Relaxed structures: Pnma PtSi(100) on Fm-3m Rh(111)

2 cells of PtSi(100) on 7 of Rh(111), with [011] along [2-31]; the film is strained by +3.6% and −1.6% in the plane and −0.8% along its normal. The learned potential PET-MAD placed the film on the substrate, for up to three pairs of terminations. DFT then relaxed up to 6 Å on each side of the interface, with the rest of the substrate held and the rest of the film rigid, and the same atoms of each slab alone.

The interface (20 Pt, 42 Rh and 20 Si atoms), relaxed in r2SCAN+rVV10:
82
Lattice="-1.3416 6.971 0 -5.3662 -4.6473 0 0 0 38.4" pbc="T T F"
Rh -5.364 -1.55 6.507
Rh -2.681 -1.55 6.507
Rh -4.022 0.774 6.507
Rh -1.339 0.774 6.507
Rh -5.364 3.098 6.507
Rh -2.681 3.098 6.507
Rh -1.339 5.421 6.507
Rh -5.365 -3.1 8.646
Rh -4.024 -0.777 8.646
Rh -1.341 -0.777 8.646
Rh -5.365 1.547 8.646
Rh -2.682 1.547 8.646
Rh -4.024 3.87 8.646
Rh -1.341 3.87 8.646
Rh -5.36 -4.643 10.809
Rh -4.019 -2.319 10.809
Rh -5.36 0.005 10.809
Rh -2.677 0.005 10.809
Rh -4.019 2.328 10.809
Rh -1.336 2.328 10.809
Rh -2.677 4.652 10.809
Rh -5.346 -1.55 13.021
Rh -2.671 -1.528 12.994
Rh -4.018 0.776 13.014
Rh -1.329 0.788 13.016
Rh -5.358 3.098 12.999
Rh -2.675 3.1 13.006
Rh -1.329 5.427 13.006
Rh -4.006 3.916 15.143
Rh -5.329 -3.102 15.194
Rh -3.997 -0.785 15.217
Rh -1.314 -0.755 15.19
Rh -5.379 1.539 15.182
Rh -2.7 1.55 15.172
Rh -1.339 3.867 15.165
Rh -1.344 2.237 17.312
Rh -4.065 2.392 17.279
Rh -4.017 -2.344 17.429
Rh -5.317 -0.011 17.394
Rh -0.008 0 17.431
Rh -2.706 4.662 17.35
Rh -2.645 -0.036 17.515
Si -1.369 3.695 19.029
Si -3.979 1.149 19.115
Pt -4.465 -1.027 19.922
Pt -1.716 1.385 19.925
Pt -5.466 2.974 19.87
Pt -2.864 5.344 19.967
Si -6.008 0.872 20.894
Si -3.288 3.168 20.871
Si -5.277 -2.655 21.605
Si -2.629 -0.288 21.63
Pt -4.866 -0.384 22.652
Pt -2.172 1.931 22.662
Pt -5.096 2.593 22.698
Pt -2.42 4.917 22.725
Si -3.336 -2.176 23.672
Si -0.639 0.148 23.677
Si -3.999 1.286 24.435
Si -1.316 3.61 24.435
Pt -4.439 -0.923 25.414
Pt -1.756 1.401 25.414
Pt -5.538 3.063 25.475
Pt -2.855 5.387 25.475
Si -5.979 0.855 26.454
Si -3.295 3.179 26.454
Si -5.276 -2.668 27.273
Si -2.593 -0.344 27.273
Pt -4.853 -0.447 28.15
Pt -2.17 1.877 28.15
Pt -5.095 2.536 28.241
Pt -2.412 4.859 28.241
Si -3.331 -2.21 29.345
Si -0.648 0.114 29.345
Si -4.025 1.304 30.09
Si -1.342 3.627 30.09
Pt -4.519 -0.839 30.952
Pt -1.836 1.485 30.952
Pt -5.525 3.035 31.061
Pt -2.842 5.358 31.061
Si -5.981 0.85 31.901
Si -3.298 3.173 31.901

The strained slab of Pnma PtSi(100) alone (20 Pt and 20 Si atoms), relaxed in r2SCAN+rVV10:
40
Lattice="-1.3416 6.971 0 -5.3662 -4.6473 0 0 0 26.88" pbc="T T F"
Si -4.03 1.324 6.991
Si -1.343 3.643 6.995
Pt -4.478 -0.866 7.845
Pt -1.801 1.453 7.845
Pt -5.464 2.979 8
Pt -2.777 5.3 8.003
Si -5.962 0.845 8.85
Si -3.281 3.167 8.85
Si -5.331 -2.602 9.582
Si -2.648 -0.278 9.584
Pt -4.915 -0.367 10.685
Pt -2.232 1.957 10.685
Pt -5.141 2.594 10.792
Pt -2.458 4.917 10.793
Si -3.377 -2.151 11.653
Si -0.694 0.173 11.653
Si -4.008 1.289 12.469
Si -1.325 3.613 12.469
Pt -4.449 -0.92 13.448
Pt -1.765 1.404 13.448
Pt -5.547 3.066 13.509
Pt -2.864 5.39 13.509
Si -5.988 0.858 14.488
Si -3.304 3.182 14.488
Si -5.285 -2.665 15.307
Si -2.602 -0.341 15.307
Pt -4.862 -0.444 16.183
Pt -2.179 1.88 16.183
Pt -5.104 2.539 16.274
Pt -2.421 4.863 16.274
Si -3.34 -2.206 17.379
Si -0.657 0.117 17.379
Si -4.034 1.307 18.123
Si -1.351 3.63 18.123
Pt -4.529 -0.836 18.985
Pt -1.845 1.488 18.985
Pt -5.534 3.038 19.095
Pt -2.851 5.362 19.095
Si -5.99 0.853 19.934
Si -3.307 3.176 19.934
